Relaxed point defects in PrCsO2 (P63/mmc)

Each is one defect in a periodic cell, named by the atoms that it adds and removes. Nearby atoms may have rearranged, and its site needn't be the most stable one. Unless it was free, the lattice is the bulk crystal's, which may come from another functional.

O in place of one Pr atom (Cs14O29Pr13, charge -3), loosely relaxed in r2SCAN:
56
Lattice="7.4394 6.4427 0 -1.8598 9.664 0 0 0 13.8179" pbc="T T T"
Pr 3.783 6.51 0.036
Pr 0.01 6.587 0.039
Pr 1.799 9.76 0.015
Pr 3.713 13.003 0.032
Pr 1.807 3.267 0.05
O 1.824 5.474 1.151
O 5.549 11.965 1.224
O 3.812 8.657 1.268
O 1.857 11.855 1.266
O 0.016 2.607 1.416
O 5.16 5.259 1.464
O 0.391 8.452 1.464
Cs 5.559 14.11 3.246
Cs 5.671 7.553 3.273
Cs -0.034 10.733 3.32
Cs -0.018 4.481 3.439
Cs 2.017 7.503 3.445
Cs 3.73 10.783 3.406
Cs 3.606 4.261 3.478
O -0.002 8.596 5.746
O 5.562 11.818 5.737
O 0.009 2.145 5.755
O 1.855 5.365 5.787
O 5.576 5.376 5.762
O 3.73 8.604 5.752
O 1.859 11.799 5.755
Pr 1.854 3.216 6.945
Pr 3.719 6.443 6.927
Pr -0.004 6.457 6.904
Pr 5.58 9.65 6.895
Pr -1.853 9.665 6.932
Pr 1.851 9.667 6.926
Pr 3.726 12.893 6.912
O 0.01 4.296 8.08
O 3.721 4.314 8.097
O 1.84 7.508 8.091
O 5.575 7.523 8.089
O 0.01 10.731 8.109
O 3.723 10.734 8.055
O 5.577 13.947 8.098
Cs 5.602 11.57 10.249
Cs 3.57 8.639 10.411
Cs 1.99 11.927 10.438
Cs 1.848 5.391 10.456
Cs -0.08 8.637 10.543
Cs 0.04 2.048 10.649
Cs 5.632 5.468 10.556
O 5.559 13.356 12.126
O 5.228 7.815 12.445
O 0.356 11.021 12.469
O 0.049 4.272 12.58
O 3.782 4.434 12.591
O 1.771 7.607 12.585
O 3.697 10.797 12.702
O 5.554 14.536 13.049
Pr 5.58 9.712 13.814

O in place of one Pr atom (Cs14O29Pr13, charge -5), loosely relaxed in r2SCAN:
56
Lattice="7.4394 6.4427 0 -1.8598 9.664 0 0 0 13.8179" pbc="T T T"
Pr 1.969 3.119 0.103
Pr 2.023 9.695 0.07
Pr 0.361 6.432 0.242
O 4.002 8.654 1.225
O -0.008 2.56 1.419
O 1.975 5.213 1.4
O 5.699 11.992 1.395
O 5.369 5.228 1.512
O 0.475 8.388 1.496
O 1.808 11.615 1.463
Cs 5.736 7.528 3.163
Cs -0.015 10.66 3.329
Cs 3.807 10.768 3.332
Cs 5.634 14.052 3.324
Cs 3.716 4.198 3.377
Cs 2.153 7.452 3.415
Cs 0.042 4.384 3.488
O -0.043 2.176 5.744
O 5.548 5.405 5.736
O 3.675 8.651 5.729
O 1.8 11.805 5.741
O 5.541 11.87 5.741
O 1.795 5.415 5.771
O -0.043 8.61 5.782
Pr 3.664 6.486 6.841
Pr 1.807 3.248 6.927
Pr 7.395 6.48 6.903
Pr 1.806 9.706 6.937
Pr 5.53 9.688 6.879
Pr 3.67 12.913 6.858
Pr -0.045 6.483 6.962
O 3.657 4.326 7.989
O 1.839 7.522 8.038
O 5.523 7.589 8.009
O 3.669 10.788 8.021
O -0.05 4.311 8.065
O -0.049 10.776 8.05
O 5.487 13.986 8.077
Cs 5.283 5.592 10.118
Cs 5.502 11.554 10.339
Cs 3.264 8.769 10.432
Cs 1.859 12.017 10.536
Cs -0.013 2.008 10.623
Cs 1.652 5.447 10.639
Cs -0.533 8.587 11.106
O 5.175 8.213 12.211
O 6.176 5.48 12.546
O 0.474 10.825 12.536
O 6.134 12.922 12.502
O 0.26 3.985 12.563
O 3.554 4.368 12.582
O 1.971 7.505 12.689
O 3.707 10.971 12.693
Pr 4.285 6.45 13.591
Pr 4.121 13.179 13.666
Pr 5.714 9.868 13.765

O in place of one Pr atom (Cs14O29Pr13, charge -2, atomic moments summing to 0.9 μB), loosely relaxed in r2SCAN:
56
Lattice="7.4394 6.4427 0 -1.8598 9.664 0 0 0 13.8179" pbc="T T T"
Pr 1.791 3.239 0.033
Pr 0.034 6.516 0.086
Pr 3.62 12.909 0.078
O 1.844 5.44 1.156
O 3.793 8.642 1.232
O 5.533 11.943 1.207
O 1.847 11.83 1.251
O 0.003 2.608 1.401
O 5.212 5.228 1.44
O 0.413 8.436 1.45
Cs 5.671 7.555 3.278
Cs -0.031 10.739 3.313
Cs 5.584 14.082 3.26
Cs 3.737 10.768 3.424
Cs 3.638 4.272 3.487
Cs -0.013 4.451 3.456
Cs 2.019 7.503 3.457
O 0.011 2.162 5.746
O 5.577 5.389 5.747
O -0.001 8.608 5.742
O 3.733 8.61 5.747
O 1.856 11.831 5.746
O 5.569 11.835 5.739
O 1.867 5.373 5.781
Pr 0.002 0.021 6.92
Pr 0.007 6.468 6.906
Pr 3.73 6.452 6.936
Pr 1.857 9.693 6.912
Pr 5.583 9.658 6.896
Pr 3.727 12.91 6.914
Pr 1.848 3.229 6.954
O 0.001 4.309 8.096
O 3.725 4.325 8.107
O 1.848 7.537 8.093
O 5.579 7.537 8.101
O 0.01 10.738 8.116
O 3.73 10.753 8.067
O 5.585 13.967 8.105
Cs 5.609 11.646 10.257
Cs 3.593 8.655 10.407
Cs 1.958 11.922 10.422
Cs 1.849 5.385 10.456
Cs 5.607 5.472 10.519
Cs -0.042 8.651 10.473
Cs 0.016 2.064 10.624
O 5.54 13.456 12.213
O 5.221 7.787 12.439
O 0.333 10.974 12.455
O 0.037 4.297 12.596
O 3.783 4.4 12.613
O 1.767 7.56 12.604
O 3.698 10.809 12.688
O 5.557 14.577 13.111
Pr 3.763 6.513 13.812
Pr 1.791 9.706 13.813
Pr 5.588 9.693 13.812

O in place of one Pr atom (Cs14O29Pr13, charge -4, atomic moments summing to 0.9 μB), loosely relaxed in r2SCAN:
56
Lattice="7.4394 6.4427 0 -1.8598 9.664 0 0 0 13.8179" pbc="T T T"
Pr 0.067 6.446 0.068
Pr 1.795 9.695 0.107
Pr 5.507 9.731 0.081
Pr 1.686 3.049 0.262
O 5.521 12.019 1.235
O 5.293 5.22 1.343
O 1.826 5.334 1.317
O 3.756 8.584 1.277
O 0.317 8.37 1.444
O 1.638 11.596 1.504
O -0.204 2.547 1.593
Cs 5.57 14.072 3.195
Cs 5.619 7.489 3.263
Cs 3.671 4.229 3.366
Cs 2.014 7.499 3.414
Cs 3.754 10.765 3.372
Cs 0.015 4.462 3.529
Cs -0.07 10.668 3.476
O 5.688 5.423 5.726
O 3.809 8.673 5.74
O 5.656 11.857 5.72
O 0.123 2.209 5.775
O 1.963 5.378 5.771
O 0.117 8.645 5.761
O 1.935 11.823 5.771
Pr 0.105 6.49 6.912
Pr 3.813 6.494 6.851
Pr -1.739 9.718 6.864
Pr 5.677 9.716 6.911
Pr 3.824 12.928 6.851
Pr 1.964 3.266 6.988
Pr 1.957 9.705 6.965
O 5.651 7.604 7.989
O 5.705 13.951 7.996
O 0.109 4.356 8.094
O 3.856 4.376 8.064
O 1.965 7.528 8.072
O 0.084 10.762 8.106
O 3.822 10.804 8.063
Cs 6.02 5.599 9.977
Cs 3.703 8.658 10.432
Cs 5.694 11.702 10.385
Cs 2.016 5.361 10.565
Cs 0.083 8.63 10.65
Cs 2.014 11.995 10.585
Cs 0.112 2.13 10.762
O 4.774 5.068 11.987
O 5.787 13.56 12.37
O 5.308 7.957 12.47
O 1.861 7.499 12.619
O 0.279 10.85 12.556
O 0.014 4.202 12.704
O 3.66 10.847 12.712
O 3.324 4.053 12.938
Pr 3.851 13.117 13.608
Pr 3.846 6.421 13.718

Cs in place of one O atom (Cs15O27Pr14, charge +1), relaxed in r2SCAN:
56
Lattice="7.4394 6.4427 0 -1.8598 9.664 0 0 0 13.8179" pbc="T T T"
Pr 0.067 6.312 0.025
Pr 1.736 9.664 0.038
Pr 3.723 12.875 0.03
Pr 3.781 6.545 0.069
O 1.916 5.246 1.122
O 5.684 5.381 1.119
O -0.127 8.574 1.107
O 3.667 8.671 1.124
O 5.582 11.686 1.104
O 1.898 11.848 1.119
Cs -0.008 2.195 1.536
Cs 3.678 4.155 3.41
Cs 3.812 10.655 3.39
Cs 5.55 14.002 3.418
Cs 1.849 7.469 3.464
Cs 5.382 7.337 3.747
Cs 0.198 10.585 3.744
Cs 0 4.475 3.88
O -0.006 2.181 5.745
O 1.855 5.399 5.79
O 5.557 5.376 5.786
O 0.015 8.581 5.779
O 3.71 8.587 5.779
O 1.86 11.819 5.787
O 5.592 11.83 5.794
Pr 0.003 0.009 6.943
Pr 3.721 12.894 6.899
Pr 1.859 3.228 6.979
Pr 3.698 6.438 6.974
Pr -0.007 6.479 6.998
Pr 1.887 9.667 6.954
Pr 5.573 9.67 6.981
O 0.004 4.31 8.143
O 3.72 4.305 8.142
O 5.584 7.533 8.133
O -0.008 10.747 8.129
O 3.713 10.745 8.137
O 5.58 13.997 8.141
O 1.86 7.542 8.171
Cs 5.568 5.388 10.278
Cs 0.043 8.614 10.318
Cs 3.68 8.579 10.329
Cs 1.888 11.835 10.278
Cs 5.567 11.838 10.289
Cs -0.006 2.189 10.368
Cs 1.853 5.428 10.362
O 3.881 4.427 12.533
O 3.543 10.82 12.5
O 5.625 13.759 12.502
O 0.019 4.294 12.586
O 1.876 7.52 12.693
O 5.656 7.583 12.733
O -0.116 10.79 12.711
Pr 2.149 3.363 13.497
Pr 5.292 9.819 13.483
Pr 5.58 15.749 13.46

Cs in place of one O atom (Cs15O27Pr14, charge +3), loosely relaxed in r2SCAN:
56
Lattice="7.4394 6.4427 0 -1.8598 9.664 0 0 0 13.8179" pbc="T T T"
Pr 0.071 6.296 0.068
Pr 3.812 6.576 0.076
Pr 1.695 9.677 0.068
Pr 3.72 12.887 0.098
O 1.954 5.233 1.105
O 5.727 5.421 1.121
O -0.168 8.576 1.102
O 3.785 8.743 1.103
O 5.549 11.664 1.119
O 1.742 11.916 1.117
Cs 0.006 2.148 1.417
Cs 3.665 4.24 3.428
Cs 3.801 10.718 3.431
Cs 5.557 14.038 3.431
Cs 1.863 7.514 3.524
Cs -0.005 4.488 3.863
Cs 5.411 7.41 3.865
Cs 0.173 10.649 3.866
O -0.002 2.146 5.685
O 1.862 5.39 5.766
O 5.566 5.375 5.772
O 0.019 8.578 5.764
O 3.698 8.583 5.766
O 1.863 11.797 5.77
O 5.592 11.818 5.769
Pr 3.721 12.884 6.88
Pr 1.867 3.222 6.977
Pr 3.699 6.428 6.975
Pr -0.005 6.47 6.975
Pr -1.858 9.659 6.977
Pr 1.886 9.656 6.978
Pr 5.576 9.667 6.979
O 0.011 4.285 8.124
O 3.712 4.295 8.129
O 5.586 7.528 8.126
O -0.012 10.736 8.127
O 3.726 10.73 8.13
O 5.585 13.967 8.13
O 1.86 7.516 8.185
Cs 5.573 5.352 10.245
Cs 1.878 11.813 10.243
Cs 5.569 11.825 10.243
Cs -0.002 2.147 10.335
Cs 1.839 5.414 10.31
Cs 3.694 8.549 10.309
Cs 0.048 8.589 10.31
O 3.963 4.475 12.535
O 3.443 10.86 12.535
O 5.613 13.659 12.532
O 0.022 4.169 12.743
O -0.119 10.781 12.734
O 1.861 7.516 12.767
O 5.679 7.602 12.75
Pr 2.206 3.416 13.391
Pr 5.238 9.872 13.393
Pr 5.576 15.709 13.387

Cs in place of one O atom (Cs15O27Pr14, charge -1, atomic moments summing to 0.8 μB), relaxed in r2SCAN:
56
Lattice="7.4394 6.4427 0 -1.8598 9.664 0 0 0 13.8179" pbc="T T T"
O 1.901 5.342 1.111
O 5.558 5.301 1.108
O 0.002 8.534 1.128
O 3.661 8.603 1.145
O 1.948 11.813 1.1
O 5.552 11.836 1.091
Cs 0.022 2.22 1.781
Cs 3.657 4.102 3.347
Cs 3.861 10.69 3.339
Cs 1.88 7.483 3.354
Cs 5.512 14.063 3.355
Cs 5.325 7.272 3.689
Cs 0.261 10.505 3.702
Cs -0.048 4.659 3.798
O -0.009 2.163 5.78
O 1.855 5.395 5.805
O 5.562 5.363 5.808
O 0.003 8.57 5.807
O 3.697 8.584 5.783
O 1.864 11.803 5.798
O 5.575 11.833 5.821
Pr 1.85 3.221 6.946
Pr 7.436 6.453 6.947
Pr 3.71 12.888 6.92
Pr 3.698 6.426 6.975
Pr -0.012 6.478 7.011
Pr 1.882 9.66 6.972
Pr 5.573 9.658 6.95
O -0.008 4.295 8.132
O 3.706 4.296 8.135
O 5.578 7.524 8.128
O -0.005 10.744 8.123
O 3.719 10.732 8.134
O 5.572 13.983 8.142
O 1.862 7.527 8.157
Cs 5.576 5.388 10.348
Cs 1.87 11.818 10.326
Cs -0.003 2.174 10.423
Cs 1.856 5.4 10.381
Cs 0.012 8.611 10.385
Cs 3.707 8.59 10.377
Cs 5.584 11.832 10.353
O 3.746 4.342 12.509
O 0.015 4.353 12.515
O 3.7 10.748 12.5
O 5.613 13.963 12.546
O 1.874 7.526 12.596
O 5.549 7.522 12.561
O 0.024 10.736 12.563
Pr 2.029 3.293 13.622
Pr 5.429 9.746 13.654
Pr 5.582 15.958 13.687
Pr 0.045 6.382 13.792
Pr 3.754 6.504 13.811
Pr 1.803 9.657 13.799
Pr 3.728 12.888 13.752

Cs in place of one O atom (Cs15O27Pr14, charge -3), loosely relaxed in r2SCAN:
56
Lattice="7.4394 6.4427 0 -1.8598 9.664 0 0 0 13.8179" pbc="T T T"
O 5.512 5.279 1.129
O 1.903 5.434 1.132
O 1.971 11.811 1.123
O 5.537 11.934 1.131
O 0.066 8.526 1.161
O 3.658 8.592 1.167
Cs 0.023 2.212 1.806
Cs 3.651 4.097 3.336
Cs 1.9 7.493 3.332
Cs 3.863 10.708 3.316
Cs 5.492 14.092 3.322
Cs -0.087 4.722 3.643
Cs 5.307 7.257 3.614
Cs 0.309 10.461 3.633
O -0.025 2.132 5.815
O 5.557 5.349 5.819
O 1.854 5.382 5.803
O -0.004 8.557 5.82
O 3.69 8.582 5.799
O 1.866 11.798 5.809
O 5.56 11.82 5.822
Pr 1.841 3.208 6.921
Pr 5.571 9.65 6.943
Pr 3.709 12.877 6.934
Pr 3.695 6.42 6.973
Pr 7.432 6.441 6.952
Pr -0.02 6.453 6.989
Pr 1.865 9.656 6.975
O -0.005 4.287 8.125
O 3.698 4.29 8.129
O 1.851 7.51 8.146
O 5.568 7.51 8.128
O -0.006 10.735 8.126
O 3.709 10.727 8.131
O 5.567 13.959 8.142
Cs 1.869 5.395 10.41
Cs 5.6 5.389 10.396
Cs -0.007 8.594 10.434
Cs 3.715 8.611 10.427
Cs 1.86 11.83 10.372
Cs 5.593 11.795 10.388
Cs -0.007 2.155 10.51
O 3.731 4.338 12.501
O 0.028 4.388 12.498
O 5.493 7.479 12.451
O 0.116 10.715 12.456
O 3.717 10.749 12.494
O 5.613 13.947 12.513
O 1.875 7.54 12.561
Pr 1.962 3.273 13.688
Pr 5.506 9.723 13.735
Pr 3.741 12.903 13.729
Pr 0.026 6.433 13.788
Pr 3.765 6.491 13.795
Pr -1.848 9.619 13.751
Pr 1.827 9.682 13.781

Cs in place of one O atom (Cs15O27Pr14, charge +2, atomic moments summing to 0.3 μB), loosely relaxed in r2SCAN:
56
Lattice="7.4394 6.4427 0 -1.8598 9.664 0 0 0 13.8179" pbc="T T T"
Pr 0.074 6.304 0.059
Pr 3.803 6.567 0.074
Pr 1.714 9.674 0.056
Pr 3.724 12.882 0.08
O 1.945 5.236 1.105
O 5.714 5.407 1.105
O -0.148 8.574 1.09
O 3.756 8.725 1.097
O 5.562 11.664 1.103
O 1.794 11.896 1.11
Cs -0.012 2.155 1.456
Cs 3.666 4.197 3.44
Cs 3.818 10.682 3.434
Cs 5.561 14.016 3.434
Cs 1.853 7.478 3.519
Cs 5.397 7.354 3.81
Cs 0.17 10.6 3.799
Cs -0.008 4.467 3.869
O -0.006 2.175 5.739
O 1.855 5.397 5.783
O 5.561 5.37 5.784
O 0.018 8.582 5.78
O 3.702 8.594 5.782
O 1.864 11.809 5.782
O 5.588 11.825 5.787
Pr 3.718 12.892 6.897
Pr 0.001 0.004 6.956
Pr 1.865 3.222 6.975
Pr 3.703 6.436 6.971
Pr -0.01 6.476 6.985
Pr 1.883 9.666 6.967
Pr 5.572 9.668 6.982
O 0.012 4.305 8.143
O 3.712 4.313 8.143
O 5.585 7.534 8.137
O -0.014 10.744 8.137
O 3.715 10.744 8.146
O 5.582 13.987 8.141
O 1.862 7.53 8.184
Cs 1.885 11.83 10.248
Cs 5.569 11.839 10.247
Cs -0.003 2.167 10.333
Cs 1.843 5.424 10.32
Cs 5.57 5.368 10.252
Cs 0.042 8.599 10.302
Cs 3.688 8.566 10.302
O 3.936 4.456 12.534
O 3.475 10.849 12.517
O 5.621 13.688 12.521
O 0.023 4.204 12.698
O 1.868 7.517 12.74
O 5.672 7.593 12.736
O -0.111 10.783 12.722
Pr 2.189 3.397 13.425
Pr 5.254 9.854 13.408
Pr 5.583 15.721 13.405

Cs in place of one O atom (Cs15O27Pr14, charge -2, atomic moments summing to 0.4 μB), loosely relaxed in r2SCAN:
56
Lattice="7.4394 6.4427 0 -1.8598 9.664 0 0 0 13.8179" pbc="T T T"
O 5.528 5.294 1.102
O 1.9 5.396 1.129
O 0.039 8.554 1.129
O 1.946 11.815 1.106
O 5.531 11.875 1.113
O 3.676 8.601 1.152
Cs 0.026 2.214 1.816
Cs 3.643 4.104 3.336
Cs 1.894 7.489 3.338
Cs 3.856 10.677 3.334
Cs 5.497 14.07 3.323
Cs -0.052 4.698 3.733
Cs 5.334 7.24 3.65
Cs 0.259 10.487 3.678
O -0.012 2.143 5.814
O 1.857 5.385 5.803
O 5.56 5.355 5.815
O 0.001 8.566 5.815
O 3.697 8.581 5.789
O 1.86 11.798 5.803
O 5.57 11.824 5.819
Pr 1.847 3.215 6.946
Pr 5.573 9.652 6.948
Pr 3.708 12.88 6.925
Pr 3.698 6.423 6.974
Pr 7.435 6.444 6.958
Pr -0.013 6.464 7
Pr 1.877 9.654 6.978
O -0.008 4.292 8.133
O 3.706 4.293 8.131
O 1.858 7.517 8.149
O 5.571 7.516 8.131
O -0.003 10.738 8.128
O 3.715 10.728 8.128
O 5.571 13.964 8.138
Cs 1.865 5.403 10.392
Cs 5.591 5.388 10.375
Cs 0.001 8.602 10.422
Cs 3.709 8.599 10.395
Cs 1.871 11.822 10.354
Cs 5.584 11.817 10.363
Cs 0.006 2.157 10.48
O 3.727 4.335 12.503
O 0.02 4.394 12.489
O 5.509 7.505 12.518
O 0.095 10.72 12.504
O 3.731 10.75 12.483
O 5.611 13.969 12.54
O 1.868 7.531 12.576
Pr 1.968 3.282 13.642
Pr 5.483 9.736 13.675
Pr 3.727 12.897 13.733
Pr 5.584 16.02 13.738
Pr 0.027 6.411 13.798
Pr 3.746 6.496 13.792
Pr 1.826 9.671 13.781

Cs in place of one Pr atom (Cs15O28Pr13, charge -2), loosely relaxed in r2SCAN:
56
Lattice="7.4394 6.4427 0 -1.8598 9.664 0 0 0 13.8179" pbc="T T T"
Cs -0.001 0.005 -0.001
Pr 1.865 3.226 0.003
Pr 0 6.439 0.003
Pr 3.718 6.451 0.001
O 1.862 5.373 1.147
O 3.795 8.601 1.24
O 1.827 11.746 1.238
O 5.536 11.876 1.241
O 0.027 2.548 1.367
O 5.223 5.193 1.371
O 0.331 8.375 1.369
Cs 3.638 4.232 3.435
Cs -0.01 4.399 3.437
Cs 1.953 7.477 3.437
Cs 5.621 7.515 3.387
Cs -0.019 10.705 3.388
Cs 3.718 10.745 3.43
Cs 5.559 13.996 3.387
O 0.006 2.148 5.728
O 5.573 5.38 5.729
O -0.009 8.587 5.729
O 3.736 8.596 5.725
O 1.851 11.795 5.731
O 5.568 11.824 5.731
O 1.859 5.369 5.774
Pr 1.86 3.216 6.913
Pr -0.003 6.447 6.911
Pr 7.436 6.445 6.906
Pr 3.72 6.454 6.911
Pr 1.86 9.663 6.902
Pr 5.577 9.661 6.905
Pr 3.718 12.888 6.9
O 3.719 10.74 8.044
O 0.01 4.282 8.08
O 3.727 4.317 8.078
O 1.84 7.516 8.084
O 5.587 7.524 8.087
O 0.002 10.725 8.084
O 5.569 13.965 8.084
Cs 0.02 2.116 10.429
Cs 1.858 5.37 10.381
Cs 5.599 5.407 10.428
Cs -0.043 8.592 10.43
Cs 3.624 8.63 10.375
Cs 5.594 11.718 10.375
Cs 1.939 11.883 10.376
O 5.25 7.741 12.444
O 0.358 10.919 12.444
O 5.556 13.566 12.449
O 0.045 4.239 12.572
O 3.753 4.368 12.574
O 1.788 7.511 12.575
O 3.721 10.741 12.665
Pr 1.864 9.662 13.812
Pr 5.581 9.675 13.813
Pr 3.713 12.888 13.81

Pr in place of one O atom (Cs14O27Pr15, charge +1, atomic moments summing to 1.1 μB), relaxed in r2SCAN:
56
Lattice="7.4394 6.4427 0 -1.8598 9.664 0 0 0 13.8179" pbc="T T T"
Pr 0.058 6.37 0.006
Pr 3.75 6.519 0.025
Pr 1.781 9.645 0.013
O 5.589 5.31 1.103
O 1.904 5.377 1.141
O -0.03 8.546 1.127
O 1.931 11.831 1.116
O 5.544 11.844 1.102
O 3.654 8.622 1.15
Pr 0.005 2.129 1.652
Cs 3.686 4.228 3.409
Cs 3.807 10.724 3.384
Cs 5.556 14.031 3.395
Cs 1.845 7.502 3.455
Cs 5.44 7.453 3.72
Cs 0.152 10.679 3.71
Cs -0.003 4.407 3.76
O 5.561 5.388 5.748
O -0.002 2.158 5.776
O 1.845 5.378 5.764
O 0.009 8.6 5.757
O 3.721 8.579 5.763
O 1.852 11.805 5.757
O 5.603 11.818 5.759
Pr 1.881 9.658 6.947
Pr 3.72 12.889 6.885
Pr 1.86 3.222 6.979
Pr 3.703 6.433 6.958
Pr 7.438 6.446 6.956
Pr -0.004 6.468 6.966
Pr 5.578 9.667 6.98
O 0.001 4.306 8.136
O 3.73 4.287 8.123
O 1.86 7.526 8.137
O 5.574 7.514 8.13
O 0.005 10.736 8.129
O 3.72 10.753 8.118
O 5.569 13.971 8.119
Cs 5.557 5.364 10.292
Cs 0.025 8.598 10.328
Cs 1.872 11.795 10.309
Cs 5.585 11.83 10.318
Cs -0.004 2.153 10.417
Cs 1.849 5.391 10.362
Cs 3.714 8.571 10.355
O 5.597 13.945 12.536
O 0.008 4.326 12.595
O 3.705 4.306 12.569
O 1.873 7.522 12.635
O 3.727 10.719 12.557
O 5.589 7.531 12.656
O -0.028 10.751 12.658
Pr 5.576 15.876 13.625
Pr 2.024 3.319 13.669
Pr 5.42 9.763 13.679
Pr 3.712 12.871 13.792

Pr in place of one O atom (Cs14O27Pr15, charge +3, atomic moments summing to 0.8 μB), loosely relaxed in r2SCAN:
56
Lattice="7.4394 6.4427 0 -1.8598 9.664 0 0 0 13.8179" pbc="T T T"
Pr 2.016 3.231 0.004
Pr -0.008 6.613 0.041
Pr 5.441 9.674 0.005
O 5.748 5.557 0.913
O -0.007 2.137 0.954
O 1.81 5.394 1.025
O 3.722 8.648 1.123
O 5.608 11.847 1.058
O 1.884 11.891 1.132
O 0.04 8.639 1.232
Pr 0.063 0.097 1.874
Cs 0.059 4.282 3.401
Cs 3.729 10.825 3.367
Cs 3.784 4.47 3.453
Cs 1.784 7.585 3.476
Cs 5.305 7.755 3.809
Cs 5.59 13.717 3.822
Cs 0.307 10.986 3.858
O 0 2.258 5.662
O 1.867 5.444 5.668
O 5.557 5.436 5.66
O 0.03 8.662 5.675
O 3.689 8.694 5.736
O 1.907 11.922 5.744
O 5.584 11.858 5.734
Pr 0.007 0.08 6.822
Pr 1.861 3.333 6.898
Pr 0.024 6.518 6.903
Pr 3.702 6.516 6.906
Pr 1.882 9.741 6.945
Pr 5.575 9.766 6.906
Pr 3.712 12.955 6.927
O 5.594 7.576 8.026
O -0.02 10.825 8.033
O 5.598 14.065 8.038
O 0.018 4.382 8.081
O 3.708 4.391 8.077
O 1.856 7.578 8.075
O 3.728 10.826 8.083
Cs -0.008 2.273 10.031
Cs 5.492 5.413 10.078
Cs 0.058 8.623 10.136
Cs 1.875 5.468 10.302
Cs 3.702 8.699 10.297
Cs 1.839 11.889 10.323
Cs 5.542 11.905 10.257
O 5.39 7.69 12.394
O 0.075 10.829 12.499
O 5.62 13.943 12.454
O 3.737 4.347 12.629
O 1.818 7.598 12.643
O 3.706 10.798 12.635
Pr 7.331 6.562 12.733
Pr 3.652 6.509 13.714
Pr 1.873 9.738 13.738
Pr 3.77 12.938 13.706

Pr in place of one O atom (Cs14O27Pr15, charge +5), relaxed in r2SCAN:
56
Lattice="7.4394 6.4427 0 -1.8598 9.664 0 0 0 13.8179" pbc="T T T"
Pr 0.144 6.232 0.122
Pr 3.833 6.659 0.12
Pr 1.622 9.651 0.166
Pr 3.724 12.901 0.4
Pr -0.085 2.154 0.605
O 2.136 5.242 1.036
O -0.239 8.395 1.04
O 3.737 8.894 1.01
O 5.545 11.562 1.144
O 5.817 5.492 1.171
O 1.713 11.966 1.208
Cs 3.749 10.706 3.539
Cs 3.691 4.3 3.554
Cs 1.866 7.513 3.609
Cs 5.602 13.99 3.55
Cs -0.005 4.327 3.699
Cs 5.559 7.485 3.715
Cs 0.034 10.734 3.697
O 0.002 2.148 5.683
O 1.842 5.376 5.707
O 5.578 5.402 5.712
O 0.016 8.601 5.705
O 3.722 8.57 5.707
O 1.835 11.792 5.706
O 5.613 11.8 5.707
Pr 3.721 12.886 6.835
Pr 1.863 3.221 6.924
Pr -0.003 6.447 6.907
Pr 3.723 6.436 6.91
Pr -1.856 9.664 6.927
Pr 1.867 9.669 6.904
Pr 5.582 9.664 6.921
O 0.018 4.29 8.115
O 3.736 4.299 8.091
O 5.579 7.535 8.117
O -0.009 10.727 8.118
O 3.712 10.749 8.088
O 5.579 13.945 8.092
O 1.863 7.517 8.166
Cs 1.878 11.832 10.137
Cs 5.562 11.826 10.122
Cs 0.004 2.151 10.236
Cs 5.584 5.349 10.151
Cs 1.859 5.399 10.213
Cs 0.038 8.578 10.207
Cs 3.693 8.573 10.195
O 4.235 4.651 12.643
O 3.106 11.023 12.644
O 5.655 13.329 12.617
O 1.865 7.532 12.839
O 5.869 7.788 13.015
O 0.092 3.898 13.071
O -0.384 10.865 13.16
Pr 4.985 10.091 13.3
Pr 2.498 3.497 13.384
Pr 5.539 15.4 13.358

Pr in place of one O atom (Cs14O27Pr15, charge -1), loosely relaxed in r2SCAN:
56
Lattice="7.4394 6.4427 0 -1.8598 9.664 0 0 0 13.8179" pbc="T T T"
O 5.524 5.288 1.126
O 1.896 5.438 1.14
O 0.053 8.531 1.146
O 1.961 11.801 1.13
O 5.539 11.905 1.124
O 3.647 8.584 1.154
Pr 0.005 2.157 1.697
Cs 3.825 10.703 3.341
Cs 3.669 4.182 3.364
Cs 1.864 7.509 3.397
Cs 5.536 14.047 3.359
Cs -0.009 4.501 3.59
Cs 5.409 7.384 3.571
Cs 0.184 10.623 3.566
O 5.567 5.376 5.749
O -0.001 2.152 5.762
O 1.857 5.378 5.754
O 0.008 8.592 5.756
O 3.715 8.586 5.755
O 1.86 11.804 5.753
O 5.591 11.823 5.751
Pr 0 0.007 6.93
Pr 1.857 3.219 6.931
Pr 3.71 6.435 6.937
Pr -0.001 6.458 6.939
Pr 1.872 9.662 6.935
Pr 5.584 9.664 6.93
Pr 3.72 12.886 6.886
O 0 4.303 8.108
O 3.723 4.29 8.099
O 1.862 7.519 8.111
O 5.579 7.516 8.106
O 0.004 10.741 8.107
O 3.727 10.749 8.097
O 5.573 13.964 8.097
Cs 5.576 5.375 10.348
Cs 1.863 11.813 10.342
Cs 5.588 11.818 10.343
Cs 0 2.152 10.449
Cs 1.864 5.372 10.374
Cs -0.002 8.597 10.375
Cs 3.721 8.596 10.373
O 0.005 4.361 12.514
O 5.518 7.483 12.496
O 0.071 10.711 12.505
O 3.659 4.274 12.571
O 1.867 7.523 12.567
O 3.783 10.705 12.56
O 5.595 14.03 12.577
Pr 1.931 3.261 13.754
Pr 0.031 6.414 13.79
Pr 3.742 6.49 13.794
Pr 1.82 9.658 13.779
Pr 5.518 9.706 13.759
Pr 3.724 12.891 13.756
Pr 5.582 16.051 13.764
